Relaxed structures from a DFT study of these cases:
- an O vacancy with added N near the interface of amorphous Al2O3 on bixbyite In2O3(001)
- an O vacancy near the interface of amorphous Al2O3 on bixbyite In2O3(001)

They can include metastable forms and reference structures, such as a clean host or a free molecule. Learned potentials proposed many of the starting structures, and made any amorphous part.

A periodic cell (Al44In48NO137, charge +4, net moment 1 μB), relaxed in r2SCAN:
230
Lattice="10.1571 0 0 0 10.1571 0 0 0 26.5713" pbc="T T T"
O 6.461 4.139 0.085
O 8.798 6.356 0.063
O 3.809 9.582 0.269
In 2.681 7.915 1.018
In 7.776 2.708 1.15
In 0.008 4.897 1.126
In 0.157 9.896 1.057
In 5.244 0.597 1.225
In 2.651 2.732 1.185
In 7.584 7.789 1.2
In 5.348 5.491 1.344
O 1.229 6.421 2.003
O 9.267 1.27 2.061
O 4.101 4.061 2.121
O 6.256 9.126 2.131
O 3.985 6.843 2.353
O 1.669 9.226 2.39
O 3.607 1.349 2.502
O 8.667 4.127 2.504
O 9.058 8.692 2.471
O 6.439 1.762 2.609
O 1.301 3.67 2.556
O 6.787 6.371 2.562
In 7.774 0.137 3.334
In 2.623 5.255 3.298
In 0.445 7.748 3.62
In 4.855 2.694 3.741
In 9.94 2.683 3.675
In 5.491 7.786 3.707
In 2.629 0.166 4
In 7.75 5.221 4.098
O 8.71 1.272 4.841
O 1.313 1.718 4.783
O 6.39 3.674 4.811
O 1.674 6.361 4.824
O 9.075 6.804 4.787
O 3.951 8.731 4.755
O 3.611 4.138 4.851
O 6.756 9.193 4.857
O 4.061 1.333 5.243
O 6.276 6.435 5.245
O 1.207 9.103 5.171
O 9.17 4.017 5.255
In 0.11 0.474 6.191
In 2.647 2.692 6.2
In 7.733 2.677 6.216
In 5.177 4.889 6.227
In 0.116 5.571 6.21
In 2.619 7.769 6.2
In 7.719 7.765 6.206
In 5.178 9.957 6.209
O 6.303 1.338 7.147
O 1.234 4.028 7.168
O 4.05 6.425 7.185
O 9.156 9.087 7.165
O 1.683 1.244 7.531
O 6.752 4.105 7.547
O 8.679 6.33 7.549
O 3.602 9.174 7.535
O 9.074 1.688 7.611
O 3.986 3.647 7.628
O 1.292 6.795 7.624
O 6.363 8.711 7.624
In 7.724 0.117 8.361
In 2.646 5.218 8.393
In 0.47 2.658 8.704
In 5.531 2.679 8.728
In 9.883 7.729 8.747
In 4.822 7.754 8.744
In 2.631 0.117 9.069
In 7.718 5.216 9.082
O 9.094 3.642 9.791
O 6.755 1.228 9.876
O 3.999 1.684 9.858
O 1.695 4.088 9.936
O 6.366 6.8 9.905
O 1.273 8.678 9.892
O 8.64 9.13 9.934
O 3.597 6.315 9.972
O 1.231 1.291 10.303
O 6.326 4.028 10.315
O 4.016 9.081 10.318
O 9.125 6.394 10.359
In 5.213 0.438 11.219
In 2.658 2.629 11.238
In 7.794 2.631 11.161
In 0.122 4.832 11.23
In 0.048 9.906 11.222
In 5.228 5.596 11.293
In 2.609 7.716 11.27
In 7.669 7.737 11.331
O 9.154 1.266 12.191
O 4.095 4.05 12.182
O 6.216 9.06 12.291
O 1.12 6.37 12.424
O 6.454 1.742 12.54
O 8.768 4.023 12.553
O 3.692 1.253 12.67
O 1.342 3.577 12.658
O 3.946 6.833 12.723
O 9.024 8.7 12.706
O 1.558 9.049 12.685
O 6.731 6.305 12.828
In 2.646 5.161 13.343
In 7.628 0.069 13.445
In 5.018 2.753 13.6
In 9.969 2.524 13.752
In 0.298 7.717 13.874
In 5.387 7.672 14.031
In 2.631 10.152 13.98
In 8.107 5.237 14.068
O 1.48 1.537 14.745
O 8.52 1.376 14.841
O 3.582 3.701 14.855
O 6.737 3.833 15.016
O 6.815 8.901 14.99
O 8.828 6.951 15.052
O 4.089 9.229 15.078
O 5.708 1.475 15.187
O 9.531 4.048 15.244
O 2.288 6.085 15.202
Al 7.247 2.202 15.633
O 5.08 6.013 15.565
Al 2.513 2.552 15.696
O 1.25 8.54 15.74
Al 4.826 0.301 16.088
Al 7.935 8.143 16.082
Al 3.503 5.095 16.181
Al 6.088 4.82 16.33
Al 1.817 7.049 16.607
O 1.872 3.851 16.653
Al 0.226 4.442 16.678
O 3.45 1.392 16.755
O 8.938 9.162 17.017
Al 0.428 9.449 17.047
O 0.332 6.139 17.201
O 4.755 4.086 17.252
O 7.301 2.269 17.414
O 7.515 5.007 17.401
O 6.933 7.567 17.48
O 5.772 10.144 17.518
O 3.089 6.189 17.61
O 0.914 0.754 17.751
Al 2.427 1.293 18.222
O 9.79 3.741 18.303
Al 8.015 3.542 18.429
O 1.299 8.171 18.371
Al 5.901 8.628 18.46
Al 6.724 1.036 18.598
Al 7.355 6.289 18.619
O 4.203 8.254 18.649
Al 4.242 3.402 18.755
Al 0.263 6.677 18.854
O 2.524 2.903 18.971
Al 3.99 6.47 19.134
O 3.094 0.325 19.537
O 5.27 2.053 19.534
Al 1.006 3.755 19.466
Al 2.725 8.743 19.473
O 5.875 6.658 19.566
O 8.794 6.768 19.648
O 6.979 4.256 19.717
O 6.799 9.675 19.663
O 7.941 1.897 19.8
O 4.175 4.749 19.872
O 1.097 5.495 19.871
O 10.135 9.898 20.061
N 0.67 9.049 20.399
O 2.869 7.24 20.465
Al 4.242 0.979 20.81
Al 6.624 2.783 20.826
O 0.478 2.794 20.893
Al 5.952 5.417 20.906
Al 9.077 2.08 21.222
Al 7.376 9.914 21.319
Al 8.555 6.762 21.521
Al 1.641 6.176 21.577
O 6.002 0.993 21.744
O 3.356 2.346 21.661
Al 3.888 4.248 21.675
O 5.592 3.802 21.838
O 3.815 9.501 21.767
O 7.336 5.655 21.947
O 4.544 5.998 21.92
O 8.899 0.487 21.99
O 7.576 8.281 21.96
O 7.944 3.044 22.067
O 2.218 4.54 22.097
O 10.061 6.071 22.187
Al 1.645 2.747 22.32
Al 3.93 7.63 22.261
O 1.359 0.935 22.735
O 2.306 7.314 22.885
Al 2.903 0.112 23.09
Al 7.072 4.201 23.214
Al 10.042 0.125 23.407
Al 5.783 1.18 23.575
Al 6.816 8.207 23.618
Al 10.071 4.994 23.695
O 5.096 7.791 23.682
O 0.738 3.339 23.823
O 0.015 8.617 23.93
O 4.104 1.004 24.019
O 6.89 9.984 24.056
O 6.234 2.738 24.173
O 8.488 4.665 24.285
O 6.139 5.319 24.281
O 7.945 7.291 24.53
O 2.472 9.456 24.535
Al 1.693 7.863 24.557
O 9.412 1.117 24.748
O 0.892 6.058 24.718
Al 4.852 6.394 24.916
O 3.979 4.646 25.112
Al 7.925 0.392 25.443
Al 2.364 5.273 25.424
Al 7.47 5.705 25.446
Al 0.36 2.496 25.457
Al 5.246 3.396 25.514
Al 9.424 7.788 25.46
O 3.137 6.912 25.586
Al 3.198 0.584 25.661
O 1.576 1.348 26.264
O 4.217 2.105 26.341
O 5.992 6.762 26.331
O 0.875 8.222 26.297
O 8.573 9.166 26.331
O 1.645 4.089 26.435
O 6.875 1.206 26.51
O 9.388 3.268 26.525

A periodic cell (Al44In48NO137, charge +2, net moment 1 μB), relaxed in r2SCAN:
230
Lattice="10.1571 0 0 0 10.1571 0 0 0 26.5713" pbc="T T T"
O 6.462 4.119 0.105
O 1.801 4.339 0.074
O 8.81 6.365 0.05
O 3.808 9.629 0.283
In 2.69 7.944 1.002
In 7.815 2.719 1.111
In 0.041 4.933 1.127
In 0.138 9.881 1.058
In 5.259 0.642 1.208
In 2.667 2.774 1.176
In 7.566 7.803 1.159
In 5.346 5.496 1.31
O 9.28 1.275 2.07
O 1.209 6.465 2.067
O 6.249 9.143 2.123
O 4.127 4.085 2.168
O 3.984 6.861 2.334
O 1.665 9.25 2.397
O 3.612 1.376 2.507
O 8.681 4.14 2.488
O 6.781 6.385 2.548
O 9.038 8.695 2.473
O 6.456 1.786 2.61
O 1.315 3.671 2.607
In 7.767 0.151 3.322
In 2.622 5.273 3.3
In 0.438 7.766 3.631
In 4.859 2.71 3.74
In 9.941 2.692 3.674
In 5.488 7.799 3.687
In 2.628 0.184 3.993
In 7.746 5.231 4.078
O 8.703 1.28 4.845
O 1.306 1.72 4.802
O 6.391 3.688 4.82
O 9.068 6.813 4.795
O 3.948 8.739 4.756
O 3.608 4.151 4.873
O 1.676 6.367 4.85
O 6.75 9.204 4.857
O 4.059 1.345 5.249
O 6.267 6.445 5.238
O 1.204 9.114 5.181
O 9.161 4.029 5.255
In 0.103 0.484 6.199
In 2.641 2.702 6.207
In 7.727 2.687 6.222
In 5.172 4.9 6.234
In 0.109 5.58 6.216
In 2.615 7.777 6.209
In 7.707 7.772 6.207
In 5.171 9.963 6.21
O 6.293 1.345 7.155
O 1.222 4.035 7.179
O 4.044 6.433 7.2
O 9.142 9.097 7.17
O 1.675 1.255 7.543
O 3.594 9.185 7.539
O 9.065 1.698 7.619
O 3.977 3.654 7.643
O 6.742 4.111 7.558
O 8.665 6.337 7.556
O 1.281 6.802 7.636
O 6.352 8.717 7.628
In 7.71 0.126 8.378
In 2.635 5.223 8.412
In 0.459 2.668 8.724
In 5.516 2.683 8.748
In 9.869 7.738 8.759
In 4.811 7.763 8.761
In 2.617 0.125 9.084
In 7.703 5.224 9.098
O 9.074 3.648 9.806
O 6.733 1.236 9.889
O 3.976 1.695 9.882
O 1.68 4.09 9.948
O 6.35 6.802 9.916
O 1.26 8.689 9.888
O 8.627 9.136 9.94
O 3.583 6.325 9.985
O 1.211 1.3 10.31
O 6.305 4.037 10.325
O 4.003 9.088 10.319
O 9.111 6.401 10.366
In 7.768 2.639 11.191
In 0.035 9.916 11.243
In 5.176 0.448 11.257
In 2.631 2.625 11.285
In 0.106 4.842 11.253
In 5.208 5.598 11.325
In 2.592 7.73 11.291
In 7.649 7.741 11.354
O 9.135 1.283 12.2
O 4.069 4.051 12.208
O 6.203 9.071 12.287
O 1.111 6.383 12.427
O 6.411 1.754 12.554
O 8.738 4.039 12.566
O 3.641 1.225 12.71
O 1.31 3.603 12.665
O 3.932 6.841 12.735
O 9.011 8.707 12.707
O 1.549 9.073 12.66
O 6.713 6.307 12.831
In 2.623 5.177 13.392
In 7.605 0.071 13.462
In 4.96 2.733 13.647
In 9.941 2.558 13.789
In 0.281 7.723 13.892
In 8.072 5.234 14.104
In 5.358 7.664 14.08
In 2.55 10.114 14.077
O 1.453 1.583 14.731
O 8.484 1.405 14.83
O 3.52 3.707 14.87
O 6.698 3.813 15.015
O 6.821 8.881 14.973
O 8.81 6.943 15.052
O 4.081 9.226 15.113
O 5.678 1.449 15.205
O 2.269 6.157 15.229
O 9.537 4.111 15.266
O 5.061 5.997 15.545
O 1.238 8.636 15.609
Al 7.208 2.189 15.657
Al 2.443 2.573 15.756
Al 4.774 0.313 16.145
Al 7.936 8.143 16.091
Al 3.443 5.111 16.223
Al 6.042 4.795 16.339
O 1.839 3.934 16.657
Al 0.191 4.555 16.734
Al 1.835 7.162 16.657
O 3.409 1.4 16.771
O 8.967 9.186 16.941
Al 0.454 9.513 17.036
O 4.705 4.071 17.239
O 0.34 6.241 17.294
O 7.281 2.247 17.417
O 7.469 4.962 17.397
O 6.926 7.563 17.472
O 5.746 10.124 17.541
O 0.869 0.901 17.616
O 3.137 6.236 17.617
O 1.489 8.303 18.095
Al 2.366 1.298 18.257
O 9.761 3.763 18.308
Al 7.994 3.5 18.471
Al 5.891 8.611 18.497
Al 6.71 1.019 18.62
Al 7.347 6.26 18.59
Al 4.225 3.402 18.767
O 4.199 8.314 18.799
O 2.495 2.93 18.955
Al 0.306 6.849 18.993
Al 4 6.51 19.164
O 5.233 2.025 19.46
Al 0.983 3.784 19.468
O 2.991 0.354 19.584
O 5.89 6.631 19.56
O 8.752 6.606 19.631
Al 2.572 8.762 19.587
O 6.954 9.623 19.597
O 6.931 4.184 19.739
O 7.952 1.891 19.775
O 4.183 4.749 19.883
O 1.12 5.5 19.866
O 9.815 9.178 19.917
N 0.696 8.374 20.297
O 2.927 7.187 20.507
Al 4.205 0.997 20.809
Al 8.272 9.445 20.765
Al 6.559 2.671 20.883
O 0.456 2.827 20.907
Al 5.958 5.361 20.896
Al 9.069 2.053 21.198
Al 8.624 6.58 21.47
O 3.312 2.386 21.639
Al 1.631 6.201 21.552
O 5.809 1.152 21.697
Al 3.882 4.257 21.689
O 3.77 9.49 21.767
O 9.037 0.444 21.916
O 5.582 3.795 21.869
O 4.579 5.981 21.949
O 7.832 8.163 21.879
O 7.34 5.585 21.964
O 7.931 2.965 22.092
O 2.218 4.568 22.134
O 10.088 5.96 22.22
Al 3.936 7.623 22.205
Al 1.646 2.776 22.313
O 1.396 0.981 22.793
O 2.332 7.301 22.905
Al 2.927 0.125 23.096
Al 7.083 4.156 23.202
Al 10.089 0.098 23.345
Al 5.8 1.175 23.468
Al 6.913 8.245 23.457
O 5.187 7.797 23.597
Al 10.107 4.974 23.733
O 0.777 3.344 23.879
O 0.055 8.611 23.941
O 4.133 1.01 24.031
O 6.91 9.984 24.001
O 6.273 2.698 24.189
O 8.509 4.647 24.299
O 6.16 5.267 24.308
O 7.951 7.313 24.502
Al 1.726 7.883 24.535
O 2.487 9.478 24.552
O 9.406 1.071 24.701
O 0.893 6.081 24.757
Al 4.896 6.427 24.837
O 3.982 4.662 25.048
Al 7.905 0.358 25.388
Al 0.311 2.394 25.38
Al 2.408 5.335 25.415
Al 7.503 5.736 25.402
Al 9.451 7.78 25.43
Al 5.27 3.432 25.461
Al 3.23 0.622 25.641
O 3.189 6.963 25.557
O 1.611 1.418 26.23
O 4.248 2.145 26.349
O 6.011 6.768 26.311
O 0.892 8.237 26.32
O 8.589 9.156 26.312
O 6.939 1.174 26.535
O 9.498 3.254 26.53

A periodic cell (Al44In48NO137, charge +3), relaxed in r2SCAN:
230
Lattice="10.1571 0 0 0 10.1571 0 0 0 26.5713" pbc="T T T"
O 8.827 6.392 0.045
O 6.468 4.139 0.109
O 3.829 9.617 0.301
In 2.701 7.945 1.024
In 7.816 2.741 1.141
In 0.049 4.936 1.125
In 0.168 9.909 1.066
In 5.274 0.637 1.233
In 2.676 2.766 1.205
In 7.597 7.813 1.186
In 5.369 5.505 1.334
O 1.236 6.459 2.045
O 9.294 1.292 2.077
O 6.273 9.15 2.136
O 4.133 4.089 2.163
O 4.004 6.864 2.35
O 1.682 9.253 2.407
O 3.628 1.374 2.522
O 8.696 4.159 2.501
O 9.066 8.711 2.483
O 6.468 1.792 2.627
O 1.325 3.689 2.6
O 6.803 6.396 2.561
In 7.789 0.16 3.334
In 2.641 5.279 3.308
In 0.456 7.771 3.631
In 9.956 2.704 3.68
In 5.505 7.808 3.699
In 4.873 2.715 3.752
In 2.642 0.188 4.006
In 7.762 5.241 4.092
O 1.321 1.731 4.8
O 6.404 3.698 4.822
O 1.689 6.377 4.844
O 9.086 6.822 4.797
O 3.964 8.747 4.761
O 8.72 1.29 4.851
O 3.622 4.158 4.874
O 6.767 9.213 4.863
O 6.283 6.455 5.246
O 1.218 9.12 5.186
O 4.072 1.353 5.258
O 9.176 4.036 5.261
In 0.116 0.49 6.198
In 2.653 2.709 6.207
In 7.741 2.694 6.221
In 5.186 4.909 6.234
In 0.124 5.588 6.214
In 2.629 7.785 6.207
In 7.724 7.781 6.207
In 5.186 9.97 6.211
O 6.308 1.353 7.153
O 1.235 4.042 7.177
O 4.056 6.44 7.196
O 9.158 9.104 7.17
O 1.686 1.262 7.542
O 3.608 9.191 7.539
O 9.076 1.703 7.62
O 3.989 3.663 7.641
O 6.754 4.118 7.556
O 8.68 6.343 7.554
O 1.296 6.809 7.634
O 6.367 8.725 7.63
In 7.725 0.132 8.368
In 2.647 5.229 8.401
In 0.47 2.674 8.714
In 5.529 2.689 8.735
In 9.881 7.742 8.75
In 4.824 7.769 8.751
In 2.627 0.13 9.074
In 7.716 5.229 9.088
O 9.088 3.654 9.8
O 6.748 1.24 9.88
O 3.99 1.699 9.869
O 1.692 4.098 9.944
O 6.363 6.806 9.91
O 1.269 8.692 9.886
O 8.637 9.14 9.937
O 3.596 6.326 9.975
O 1.223 1.302 10.31
O 6.319 4.039 10.32
O 4.007 9.091 10.316
O 9.121 6.404 10.364
In 5.194 0.45 11.227
In 7.781 2.644 11.169
In 0.115 4.842 11.242
In 0.043 9.915 11.228
In 2.644 2.636 11.259
In 5.219 5.603 11.302
In 2.599 7.726 11.269
In 7.666 7.743 11.34
O 9.143 1.281 12.192
O 4.082 4.06 12.192
O 6.212 9.069 12.265
O 1.12 6.381 12.416
O 6.43 1.753 12.539
O 8.751 4.035 12.562
O 3.665 1.249 12.687
O 1.321 3.594 12.664
O 3.933 6.843 12.722
O 9.026 8.707 12.706
O 1.553 9.06 12.666
O 6.716 6.307 12.833
In 7.621 0.085 13.423
In 2.634 5.175 13.364
In 4.992 2.754 13.614
In 9.942 2.547 13.771
In 0.307 7.72 13.883
In 5.364 7.677 14.033
In 2.579 10.148 14.008
In 8.081 5.232 14.087
O 1.444 1.557 14.736
O 8.491 1.389 14.837
O 3.532 3.696 14.851
O 6.816 8.909 14.931
O 6.712 3.804 15.011
O 8.825 6.947 15.032
O 4.073 9.236 15.071
O 5.676 1.49 15.202
O 2.234 6.123 15.211
O 9.516 4.076 15.268
O 5.015 5.994 15.531
Al 7.225 2.176 15.677
Al 2.463 2.554 15.717
O 1.228 8.594 15.696
Al 7.942 8.166 16.019
Al 4.761 0.331 16.083
Al 3.418 5.088 16.202
Al 5.995 4.785 16.289
O 1.854 3.889 16.645
Al 1.803 7.115 16.64
Al 0.218 4.505 16.699
O 3.389 1.378 16.761
O 8.926 9.163 16.975
Al 0.412 9.473 17.074
O 4.697 4.046 17.23
O 0.333 6.189 17.247
O 7.429 4.983 17.342
O 6.886 7.586 17.36
O 5.738 0.004 17.467
O 7.336 2.223 17.472
O 3.072 6.189 17.616
O 0.845 0.827 17.71
Al 2.361 1.272 18.25
O 9.771 3.743 18.292
O 1.368 8.246 18.256
Al 8 3.603 18.361
Al 5.866 8.634 18.353
Al 7.322 6.324 18.466
Al 6.659 1.004 18.638
O 4.221 8.2 18.616
Al 4.211 3.349 18.747
Al 0.304 6.742 18.932
O 2.479 2.883 18.955
Al 3.989 6.42 19.153
O 5.878 6.509 19.45
Al 2.738 8.717 19.365
O 5.22 1.982 19.477
Al 0.982 3.755 19.478
O 8.725 6.453 19.511
O 3.029 0.284 19.555
O 6.703 9.572 19.6
O 6.997 4.024 19.738
O 4.127 4.695 19.847
O 1.129 5.475 19.882
O 7.908 1.531 20.012
O 9.417 9.13 19.98
O 2.806 7.283 20.432
N 9.785 8.004 20.368
Al 4.246 0.961 20.827
Al 6.607 2.644 20.926
O 0.486 2.813 20.927
Al 6.06 5.375 20.865
Al 7.855 9.81 20.941
Al 9.114 2.054 21.302
Al 8.653 6.81 21.523
O 3.361 2.368 21.629
Al 3.925 4.267 21.639
Al 1.66 6.173 21.587
O 5.884 1.109 21.747
O 5.625 3.84 21.847
O 4.608 6.064 21.784
O 3.832 9.508 21.797
O 7.424 5.659 21.913
O 7.597 8.32 21.904
O 9.08 0.458 22.037
O 7.96 3.004 22.123
O 2.28 4.562 22.146
O 10.112 6.005 22.227
Al 3.978 7.662 22.244
Al 1.693 2.771 22.336
O 1.439 0.98 22.811
O 2.369 7.3 22.896
Al 2.963 0.13 23.125
Al 7.11 4.228 23.207
Al 10.14 0.112 23.431
Al 5.806 1.212 23.536
Al 6.852 8.294 23.532
Al 10.119 4.996 23.728
O 5.139 7.808 23.665
O 0.782 3.349 23.867
O 0.087 8.602 23.95
O 4.136 1.039 24.062
O 6.891 10.027 24.08
O 6.261 2.762 24.189
O 8.522 4.694 24.304
O 6.181 5.362 24.263
O 7.962 7.368 24.504
Al 1.747 7.864 24.559
O 2.513 9.465 24.563
O 0.941 6.071 24.749
O 9.449 1.092 24.767
Al 4.902 6.437 24.904
O 4.03 4.677 25.112
Al 7.931 0.399 25.436
Al 0.354 2.449 25.43
Al 2.426 5.311 25.438
Al 7.512 5.784 25.398
Al 5.274 3.407 25.519
Al 9.458 7.819 25.453
O 3.191 6.95 25.597
Al 3.234 0.613 25.676
O 1.616 1.396 26.267
O 6.036 6.785 26.334
O 0.906 8.246 26.326
O 8.603 9.186 26.34
O 4.25 2.133 26.377
O 6.929 1.221 26.545
O 9.469 3.28 26.537
O 1.754 4.229 26.565

A periodic cell (Al44In48NO137, charge +4, net moment 1 μB), relaxed in r2SCAN:
230
Lattice="10.1571 0 0 0 10.1571 0 0 0 26.5713" pbc="T T T"
O 6.461 4.134 0.075
O 8.796 6.349 0.056
O 3.807 9.581 0.265
In 2.68 7.913 1.014
In 7.777 2.703 1.14
In 0.01 4.892 1.12
In 0.153 9.89 1.054
In 5.243 0.597 1.219
In 2.651 2.734 1.178
In 7.582 7.785 1.192
In 5.347 5.488 1.337
O 1.226 6.423 2
O 9.266 1.267 2.056
O 4.101 4.061 2.118
O 6.255 9.124 2.123
O 3.984 6.842 2.346
O 1.667 9.225 2.384
O 3.605 1.349 2.495
O 8.665 4.125 2.494
O 9.056 8.689 2.464
O 6.438 1.762 2.601
O 1.3 3.668 2.554
O 6.784 6.37 2.554
In 7.772 0.136 3.328
In 2.62 5.256 3.294
In 0.442 7.748 3.617
In 4.853 2.695 3.736
In 9.937 2.684 3.671
In 5.488 7.788 3.7
In 2.625 0.169 3.995
In 7.748 5.222 4.09
O 3.948 8.734 4.75
O 8.706 1.274 4.835
O 1.309 1.721 4.78
O 6.387 3.678 4.804
O 3.609 4.141 4.846
O 1.672 6.363 4.821
O 9.071 6.807 4.782
O 6.751 9.195 4.851
O 4.057 1.337 5.237
O 9.167 4.021 5.249
O 6.273 6.438 5.238
O 1.202 9.107 5.166
In 0.106 0.478 6.188
In 2.642 2.697 6.196
In 7.729 2.682 6.212
In 5.173 4.894 6.222
In 0.111 5.576 6.207
In 2.615 7.775 6.196
In 7.714 7.769 6.202
In 5.174 9.962 6.205
O 6.297 1.344 7.142
O 1.23 4.035 7.164
O 4.046 6.432 7.181
O 9.15 9.093 7.161
O 1.678 1.251 7.528
O 6.747 4.112 7.542
O 8.674 6.337 7.545
O 3.596 9.182 7.531
O 9.069 1.694 7.606
O 3.98 3.654 7.623
O 1.286 6.803 7.62
O 6.357 8.717 7.619
In 7.717 0.124 8.358
In 2.642 5.226 8.389
In 0.463 2.667 8.701
In 5.526 2.687 8.723
In 9.878 7.738 8.744
In 4.814 7.764 8.742
In 2.625 0.126 9.067
In 7.71 5.226 9.078
O 9.087 3.653 9.786
O 6.748 1.237 9.871
O 3.992 1.695 9.855
O 1.687 4.099 9.931
O 6.36 6.811 9.902
O 1.266 8.688 9.893
O 8.635 9.14 9.931
O 3.589 6.327 9.969
O 1.224 1.3 10.3
O 6.318 4.039 10.31
O 4.008 9.092 10.316
O 9.118 6.406 10.354
In 5.204 0.45 11.218
In 2.649 2.642 11.234
In 7.786 2.644 11.156
In 0.115 4.847 11.227
In 0.042 9.917 11.221
In 5.221 5.609 11.289
In 2.601 7.729 11.272
In 7.664 7.749 11.329
O 9.146 1.28 12.184
O 4.084 4.066 12.176
O 6.21 9.073 12.287
O 1.108 6.388 12.426
O 6.444 1.756 12.534
O 8.758 4.04 12.547
O 3.679 1.268 12.669
O 1.334 3.592 12.653
O 3.94 6.845 12.72
O 9.019 8.712 12.705
O 1.552 9.064 12.694
O 6.725 6.321 12.825
In 2.635 5.178 13.339
In 7.622 0.08 13.44
In 5.006 2.771 13.591
In 9.958 2.542 13.745
In 0.296 7.742 13.888
In 2.615 0.019 13.988
In 5.379 7.689 14.027
In 8.105 5.259 14.063
O 1.463 1.563 14.749
O 8.506 1.398 14.826
O 3.572 3.725 14.849
O 6.725 3.855 15.001
O 6.808 8.915 14.989
O 8.825 6.973 15.056
O 4.08 9.242 15.069
O 5.691 1.494 15.18
O 9.528 4.072 15.234
O 2.275 6.112 15.198
Al 7.231 2.223 15.615
O 5.067 6.035 15.564
Al 2.505 2.576 15.691
O 1.234 8.572 15.786
Al 4.816 0.313 16.079
Al 7.93 8.165 16.087
Al 3.492 5.116 16.179
Al 6.081 4.839 16.32
Al 1.807 7.07 16.606
O 3.429 1.399 16.738
O 1.866 3.873 16.651
Al 0.22 4.466 16.669
O 8.912 9.205 17.022
Al 0.407 9.45 17.133
O 4.75 4.106 17.245
O 0.325 6.161 17.201
O 7.293 2.285 17.391
O 7.513 5.016 17.387
O 6.934 7.568 17.48
O 5.765 10.153 17.505
O 3.069 6.204 17.613
O 0.902 0.745 17.863
Al 2.438 1.301 18.227
O 9.791 3.758 18.291
Al 8.017 3.549 18.411
O 1.252 8.198 18.436
Al 5.896 8.635 18.446
Al 6.737 1.041 18.573
Al 7.347 6.284 18.622
O 4.198 8.252 18.628
Al 4.255 3.415 18.751
Al 0.26 6.676 18.859
O 2.539 2.916 18.964
Al 3.983 6.481 19.132
Al 1.014 3.756 19.449
O 3.187 0.339 19.496
O 5.297 2.077 19.527
Al 2.731 8.771 19.463
O 5.87 6.67 19.572
O 6.811 9.68 19.64
O 6.992 4.282 19.703
O 8.791 6.758 19.654
O 7.955 1.92 19.755
O 4.182 4.758 19.871
O 1.103 5.495 19.871
O 2.874 7.257 20.467
N 0.918 9.381 20.595
Al 4.271 0.984 20.8
Al 6.642 2.796 20.798
O 0.492 2.789 20.873
Al 5.946 5.422 20.904
O 0.291 8.552 21.089
Al 9.091 2.063 21.172
Al 7.384 9.891 21.296
Al 8.554 6.742 21.527
Al 1.635 6.158 21.579
O 6.013 0.975 21.73
O 3.366 2.336 21.659
Al 3.895 4.239 21.674
O 5.601 3.793 21.825
O 3.805 9.5 21.759
O 8.94 0.451 21.893
O 7.331 5.64 21.95
O 4.54 5.988 21.927
O 7.959 3.019 22.047
O 7.562 8.263 21.952
O 2.224 4.527 22.092
O 10.054 6.025 22.192
Al 3.921 7.624 22.25
Al 1.649 2.744 22.306
O 1.362 0.927 22.724
O 2.302 7.299 22.886
Al 2.917 0.119 23.087
Al 7.077 4.183 23.202
Al 10.028 0.12 23.375
Al 5.794 1.171 23.559
Al 6.812 8.196 23.609
Al 10.069 4.974 23.7
O 5.092 7.786 23.673
O 0.746 3.326 23.819
O 0.016 8.617 23.92
O 4.118 1.001 24.016
O 6.901 9.975 24.039
O 6.241 2.728 24.162
O 8.486 4.644 24.286
O 6.138 5.302 24.275
O 7.947 7.278 24.518
O 2.479 9.454 24.525
Al 1.698 7.862 24.555
O 9.4 1.112 24.713
O 0.884 6.054 24.719
Al 4.85 6.384 24.901
O 3.973 4.641 25.093
Al 7.925 0.382 25.432
Al 0.352 2.474 25.439
Al 2.363 5.273 25.418
Al 7.467 5.692 25.44
Al 5.248 3.395 25.497
Al 9.425 7.774 25.451
O 3.137 6.909 25.579
Al 3.201 0.582 25.656
O 1.575 1.345 26.248
O 4.218 2.106 26.333
O 5.99 6.755 26.319
O 0.875 8.22 26.287
O 8.576 9.158 26.319
O 1.654 4.102 26.447
O 6.878 1.197 26.502
O 9.397 3.253 26.517
